Relaxed surfaces of Cu3Au (Pm-3m)

Miller indices refer to the conventional cell with roughly a = 3.7 Å. A slab's termination, or an adsorbate's site, needn't be the most stable one. Unless it was free, the lattice is the bulk crystal's, which may come from another functional.

A (111) slab with H2O added as an adsorbate (Au4Cu12H2O), relaxed in r2SCAN with the first 8 atoms held:
19
Lattice="5.2812 0 0 2.6406 4.5737 0 0 0 20.6882" pbc="T T F"
Au 5.281 3.049 5.825
Cu 1.276 0.737 5.927
Cu 4.005 0.737 5.927
Cu 2.641 3.1 5.927
Au 2.641 1.525 8.035
Cu 5.281 1.532 8.023
Cu 3.968 3.808 8.023
Cu 6.595 3.808 8.023
Cu 3.976 2.298 10.138
Au 5.28 0.001 10.157
Cu 6.588 2.276 10.167
Cu 5.264 4.568 10.166
Cu 3.866 0.785 12.215
Cu 2.611 2.962 12.217
Au 5.25 3.034 12.35
Cu 1.317 0.766 12.373
O 0.973 0.545 14.614
H 5.335 0.838 14.688
H 3.574 4.153 14.672

A (111) slab with H2O added as an adsorbate (Au4Cu12H2O), relaxed in r2SCAN with the first 8 atoms held:
19
Lattice="5.2812 0 0 2.6406 4.5737 0 0 0 20.6882" pbc="T T F"
Au 5.281 3.049 5.825
Cu 1.276 0.737 5.927
Cu 4.005 0.737 5.927
Cu 2.641 3.1 5.927
Au 2.641 1.525 8.035
Cu 5.281 1.532 8.023
Cu 3.968 3.808 8.023
Cu 6.595 3.808 8.023
Cu 5.281 4.56 10.146
Au 5.281 0.003 10.154
Cu 3.96 2.305 10.164
Cu 6.603 2.305 10.164
Cu 1.378 0.825 12.224
Cu 3.903 0.825 12.224
Cu 2.641 3.07 12.349
Au 5.281 3.076 12.352
O 2.641 3.109 14.641
H 1.875 2.527 14.742
H 3.406 2.527 14.742

A (111) slab with NH3 added as an adsorbate (Au4Cu12H3N), relaxed in r2SCAN with the first 8 atoms held:
20
Lattice="5.2812 0 0 2.6406 4.5737 0 0 0 20.6882" pbc="T T F"
Au 5.281 3.049 5.825
Cu 1.276 0.737 5.927
Cu 4.005 0.737 5.927
Cu 2.641 3.1 5.927
Au 2.641 1.525 8.035
Cu 5.281 1.532 8.023
Cu 3.968 3.808 8.023
Cu 6.595 3.808 8.023
Cu 3.972 2.295 10.141
Au 5.279 0 10.159
Cu 6.585 2.271 10.167
Cu 5.258 4.569 10.167
Cu 3.853 0.781 12.213
Cu 2.6 2.952 12.213
Au 5.244 3.032 12.344
Cu 1.274 0.74 12.416
N 1.072 0.639 14.519
H 0.256 0.089 14.767
H 1.896 0.202 14.916
H 0.966 1.576 14.893

A (111) slab with NH3 added as an adsorbate (Au4Cu12H3N), relaxed in r2SCAN with the first 8 atoms held:
20
Lattice="5.2812 0 0 2.6406 4.5737 0 0 0 20.6882" pbc="T T F"
Au 5.281 3.049 5.825
Cu 1.276 0.737 5.927
Cu 4.005 0.737 5.927
Cu 2.641 3.1 5.927
Au 2.641 1.525 8.035
Cu 5.281 1.532 8.023
Cu 3.968 3.808 8.023
Cu 6.595 3.808 8.023
Au 0 0 10.155
Cu 3.971 2.293 10.158
Cu 6.591 2.293 10.158
Cu 5.281 4.562 10.158
Cu 1.377 0.795 12.262
Cu 3.904 0.795 12.262
Cu 2.641 2.984 12.262
Au 5.281 3.049 12.356
N 0 0 14.584
H 4.913 0.881 14.924
H 7.343 3.815 14.924
H 3.588 4.452 14.924
